Relaxed structures from a DFT study of As on N's site next to interstitial H in GaN (P63mc)

They can include metastable forms, forms that only their symmetry keeps from distorting, and reference structures, such as a clean host or a free molecule. Many lattices were held, and may come from another functional. Learned potentials proposed many of the starting structures, and made any amorphous part.

A supercell with the defect (1 As, 36 Ga, 1 H and 35 N atoms, charge -1), relaxed in r2SCAN:
73
Lattice="-7.9599 2.7574 5.1846 7.9599 -2.7574 5.1846 4.7759 8.2721 5.1846" pbc="T T T"
N 0.008 1.835 1.95
Ga -1.561 0.902 2.616
Ga 1.6 0.911 2.573
N 1.599 1.04 4.482
N 4.857 0.965 4.499
N -3.195 3.698 4.545
N 0.014 3.66 4.546
N 6.387 -1.802 4.551
N -1.634 0.985 4.567
N 3.173 3.662 4.56
Ga 4.759 4.57 5.127
Ga 3.143 7.38 5.125
Ga 4.784 -0.873 5.212
Ga 0.008 1.824 5.179
Ga 3.226 1.809 5.215
Ga 6.403 1.848 5.184
Ga -3.21 1.881 5.188
Ga -1.565 4.543 5.181
Ga 1.597 4.572 5.205
H 3.278 0.047 5.926
N 6.42 7.377 7.028
N 0.009 1.84 7.137
N 6.374 1.828 7.137
N -3.18 1.856 7.128
N -4.766 4.59 7.128
N -1.562 4.591 7.125
N 4.782 4.557 7.06
N 7.935 4.583 7.135
N -0.006 7.362 7.131
N 3.15 7.374 7.061
N 4.837 -0.94 7.188
N 3.195 1.903 7.189
N 1.599 4.612 7.158
Ga 4.792 6.441 7.485
Ga 1.609 0.946 7.797
Ga 4.771 0.917 7.776
Ga 7.961 0.907 7.784
Ga -1.597 0.959 7.805
Ga -3.164 3.693 7.765
Ga 0.018 3.675 7.786
Ga 3.199 3.715 7.802
Ga 6.348 3.668 7.779
Ga 9.507 3.663 7.813
Ga -4.805 6.401 7.815
Ga -1.567 6.418 7.791
Ga 7.964 6.432 7.757
Ga 1.595 6.455 7.773
Ga 0.031 9.195 7.797
N 1.579 0.935 9.732
N 6.391 3.592 9.73
N 9.535 3.638 9.743
N 0.029 3.685 9.735
N -1.593 6.433 9.725
N 1.52 6.448 9.731
N 8.089 6.356 9.667
As 4.876 6.494 9.75
N -3.21 9.187 9.73
N 0.014 9.183 9.737
N 3.156 3.636 9.752
Ga -1.588 10.118 10.282
Ga 0.003 1.85 10.379
Ga 3.161 1.815 10.372
Ga 1.605 4.612 10.382
Ga 7.951 4.581 10.359
Ga -0.048 7.36 10.38
Ga 4.783 4.363 10.479
Ga 2.979 7.474 10.479
Ga 6.755 7.562 10.523
N 1.59 4.593 12.331
N 4.765 4.535 12.408
N 3.116 7.38 12.412
N 6.364 7.353 12.471
Ga 4.751 6.426 12.944

A supercell with the defect (1 As, 36 Ga, 1 H and 35 N atoms, charge -1), relaxed in HSE06:
73
Lattice="-7.9599 2.7574 5.1846 7.9599 -2.7574 5.1846 4.7759 8.2721 5.1846" pbc="T T T"
N 0.008 1.835 1.951
Ga -1.562 0.902 2.614
Ga 1.599 0.911 2.574
N 1.6 1.041 4.483
N 4.855 0.964 4.501
N -3.196 3.696 4.546
N 0.013 3.66 4.547
N 6.39 -1.803 4.551
N -1.634 0.984 4.568
N 3.173 3.666 4.559
Ga 4.759 4.569 5.126
Ga 3.143 7.38 5.124
Ga 4.785 -0.875 5.21
Ga 0.008 1.824 5.179
Ga 3.225 1.813 5.214
Ga 6.401 1.847 5.183
Ga -3.21 1.881 5.187
Ga -1.565 4.543 5.181
Ga 1.597 4.574 5.203
H 3.279 0.048 5.947
N 6.419 7.377 7.028
N 0.009 1.84 7.138
N 6.374 1.828 7.137
N -3.181 1.856 7.129
N -4.766 4.59 7.128
N -1.563 4.59 7.126
N 4.782 4.558 7.059
N 7.935 4.583 7.135
N -0.006 7.361 7.132
N 3.15 7.374 7.06
N 4.837 -0.94 7.188
N 3.195 1.904 7.19
N 1.599 4.612 7.158
Ga 4.791 6.441 7.478
Ga 1.609 0.945 7.796
Ga 4.771 0.917 7.774
Ga 7.961 0.907 7.783
Ga -1.597 0.959 7.804
Ga -3.165 3.692 7.766
Ga 0.018 3.675 7.785
Ga 3.2 3.714 7.801
Ga 6.349 3.668 7.778
Ga 9.507 3.664 7.812
Ga -4.804 6.401 7.814
Ga -1.567 6.418 7.791
Ga 7.963 6.432 7.757
Ga 1.595 6.454 7.772
Ga 0.03 9.195 7.796
N 1.58 0.935 9.732
N 6.391 3.592 9.731
N 9.535 3.64 9.743
N 0.028 3.685 9.736
N -1.593 6.433 9.725
N 1.52 6.449 9.733
N 8.089 6.358 9.667
As 4.877 6.494 9.748
N -3.209 9.187 9.731
N 0.014 9.183 9.737
N 3.156 3.636 9.753
Ga -1.587 10.119 10.281
Ga 0.004 1.849 10.378
Ga 3.161 1.815 10.372
Ga 1.605 4.611 10.382
Ga 7.95 4.583 10.359
Ga -0.049 7.359 10.379
Ga 4.783 4.36 10.479
Ga 2.977 7.476 10.48
Ga 6.758 7.565 10.524
N 1.59 4.593 12.332
N 4.766 4.534 12.407
N 3.116 7.379 12.411
N 6.363 7.352 12.473
Ga 4.752 6.425 12.943

A supercell with the defect (1 As, 36 Ga, 1 H and 35 N atoms, charge -1), relaxed in PBEsol:
73
Lattice="-7.9599 2.7574 5.1846 7.9599 -2.7574 5.1846 4.7759 8.2721 5.1846" pbc="T T T"
N 0.009 1.835 1.95
Ga -1.559 0.9 2.617
Ga 1.6 0.91 2.574
N 6.391 -1.803 4.549
N 1.602 1.041 4.483
N 4.854 0.963 4.501
N -3.196 3.697 4.544
N 0.014 3.658 4.546
N -1.634 0.984 4.568
N 3.172 3.667 4.558
Ga 4.759 4.571 5.125
Ga 3.142 7.379 5.124
Ga 4.791 -0.877 5.21
Ga 0.008 1.822 5.18
Ga 3.226 1.817 5.214
Ga 6.402 1.847 5.184
Ga -3.211 1.881 5.187
Ga -1.566 4.542 5.181
Ga 1.595 4.574 5.205
H 3.286 0.052 5.962
N 6.42 7.377 7.026
N 0.01 1.84 7.136
N 6.373 1.828 7.137
N -3.181 1.856 7.128
N -4.766 4.59 7.128
N -1.563 4.59 7.124
N 4.782 4.557 7.058
N 7.934 4.583 7.135
N -0.006 7.362 7.13
N 3.149 7.373 7.059
N 4.839 -0.942 7.186
N 3.195 1.906 7.188
N 1.597 4.613 7.158
Ga 4.791 6.441 7.48
Ga 1.61 0.946 7.795
Ga 4.77 0.917 7.773
Ga 7.96 0.906 7.784
Ga -1.596 0.959 7.803
Ga -3.165 3.692 7.766
Ga 0.018 3.675 7.786
Ga 3.199 3.718 7.803
Ga 6.348 3.668 7.779
Ga 9.505 3.664 7.813
Ga -4.805 6.401 7.814
Ga -1.567 6.417 7.791
Ga 7.963 6.432 7.757
Ga 1.595 6.455 7.772
Ga 0.031 9.195 7.795
N 1.58 0.935 9.731
N 6.39 3.592 9.729
N 9.533 3.639 9.743
N 0.028 3.685 9.735
N -1.595 6.432 9.724
N 1.518 6.448 9.73
N 8.091 6.358 9.667
N -3.21 9.188 9.729
N 0.015 9.182 9.736
N 3.154 3.636 9.753
As 4.882 6.498 9.75
Ga -1.588 10.118 10.28
Ga 0.005 1.849 10.379
Ga 3.161 1.815 10.372
Ga 1.604 4.612 10.383
Ga 7.948 4.582 10.359
Ga -0.05 7.359 10.379
Ga 4.781 4.36 10.479
Ga 2.975 7.474 10.479
Ga 6.764 7.567 10.526
N 1.589 4.593 12.331
N 4.765 4.533 12.407
N 3.115 7.379 12.411
N 6.362 7.351 12.473
Ga 4.75 6.424 12.94

A supercell with the defect (1 As, 36 Ga, 1 H and 35 N atoms, charge -1), relaxed in RPBE:
73
Lattice="-7.9599 2.7574 5.1846 7.9599 -2.7574 5.1846 4.7759 8.2721 5.1846" pbc="T T T"
N 0.011 1.834 1.951
Ga -1.555 0.896 2.62
Ga 1.601 0.907 2.573
N 6.391 -1.802 4.55
N 1.603 1.04 4.482
N 4.856 0.964 4.501
N -3.197 3.699 4.542
N 0.015 3.656 4.547
N -1.633 0.984 4.569
N 3.17 3.666 4.559
Ga 4.758 4.571 5.122
Ga 3.141 7.38 5.121
Ga 4.792 -0.875 5.212
Ga 0.009 1.819 5.181
Ga 3.229 1.817 5.216
Ga 6.404 1.847 5.186
Ga -3.212 1.883 5.187
Ga -1.566 4.539 5.18
Ga 1.594 4.572 5.207
H 3.286 0.051 5.964
N 6.422 7.377 7.023
N 0.01 1.839 7.136
N 6.374 1.828 7.138
N -3.181 1.856 7.128
N -4.766 4.589 7.127
N -1.562 4.589 7.124
N 4.783 4.556 7.057
N 7.933 4.583 7.135
N -0.007 7.363 7.13
N 3.149 7.373 7.059
N 4.844 -0.944 7.189
N 3.195 1.911 7.19
N 1.597 4.614 7.16
Ga 4.792 6.441 7.478
Ga 1.612 0.947 7.793
Ga 4.769 0.916 7.771
Ga 7.96 0.905 7.785
Ga -1.596 0.96 7.803
Ga -3.165 3.692 7.765
Ga 0.018 3.674 7.787
Ga 3.2 3.723 7.805
Ga 6.346 3.669 7.78
Ga 9.502 3.662 7.815
Ga -4.808 6.4 7.814
Ga -1.566 6.417 7.79
Ga 7.961 6.433 7.756
Ga 1.595 6.456 7.772
Ga 0.033 9.196 7.793
N 1.579 0.936 9.73
N 6.39 3.592 9.729
N 9.531 3.637 9.745
N 0.03 3.685 9.736
N -1.594 6.432 9.724
N 1.518 6.447 9.729
N 8.092 6.358 9.666
As 4.883 6.499 9.748
N -3.213 9.188 9.727
N 0.016 9.182 9.735
N 3.154 3.639 9.753
Ga -1.59 10.118 10.274
Ga 0.006 1.849 10.38
Ga 3.161 1.815 10.371
Ga 1.605 4.614 10.383
Ga 7.946 4.583 10.36
Ga -0.051 7.36 10.38
Ga 4.782 4.362 10.48
Ga 2.975 7.473 10.48
Ga 6.764 7.566 10.527
N 1.588 4.593 12.331
N 4.764 4.533 12.409
N 3.113 7.378 12.414
N 6.359 7.35 12.475
Ga 4.746 6.423 12.935
